Crystal record: Hf2BiN (P63/mmc)

This crystal was modelled from Hf2InN (P63/mmc; itself a constructed crystal) by replacing In by Bi.

How was it computed?
Structure relaxed by r2SCAN in our DFT code. Relaxed separately: the hybrid HSE06 (our DFT code) and PBEsol (our DFT code).

Computing times, on virtual CPUs of a shared AMD EPYC server
Method | k-points | One run
r2SCAN (our DFT code) | 14×14×3 | 61 s on 1 CPU
r2SCAN (VASP) | 14×14×3 | not given
PBEsol (our DFT code) | 14×14×3 | 37 s on 1 CPU
r2SCAN+SOC (our DFT code) | 14×14×3 | 83 s on 2 CPUs
MS1 (VASP) | 14×14×3 | not given
HSE06 (our DFT code) | 11×11×3 | 38 s on 8 CPUs
One run is the wall time to compute the 8-atom cell from scratch, at fixed geometry with those k-points, plus any analysis of its bands, orbitals and charges, which differs between methods.

HSE06 tends to make a metal's bands too wide and its moments too large, so a GGA is often nearer to measurement. The density of states is a broadened average over interpolated bands, and can be 20% or more from the value at the Fermi level itself.

Where are the atoms?
The crystal is hexagonal (P63/mmc). Its primitive cell in extended XYZ format, in Å:
8
Lattice="0 -3.0178 1.7423 0 3.0178 1.7423 -13.3753 0 0" pbc="T T T"
N 0 0 0
N -6.688 0 0
Bi -3.344 1.006 1.742
Bi -10.031 -1.006 1.742
Hf -7.778 1.006 1.742
Hf -5.597 -1.006 1.742
Hf -1.09 -1.006 1.742
Hf -12.285 1.006 1.742

What does the calculation predict?
Formation energy (eV/atom): r2SCAN gives −0.872, HSE06 gives −0.838, PBEsol gives −0.926
Volume per atom (Å³): r2SCAN gives 17.58, HSE06 gives 17.47, PBEsol gives 17.21
Bulk modulus (GPa): HSE06 gives 152, PBEsol gives 149
Density of states at E_F (states/eV per atom): r2SCAN gives 0.40, HSE06 gives 0.33, PBEsol gives 0.48
Shear modulus (GPa): HSE06 gives 61, PBEsol gives 52
Debye temperature from elasticity (K): HSE06 gives 270, PBEsol gives 249

It has no band gap in r2SCAN, and the states at the Fermi level are mainly Hf d. It has none in HSE06 either. The machine-learned potential PET-OMat-S disagrees on the shear modulus, giving 33 GPa.

What is known of its stability?
At 0 K, r2SCAN finds no imaginary vibration at the zone centre.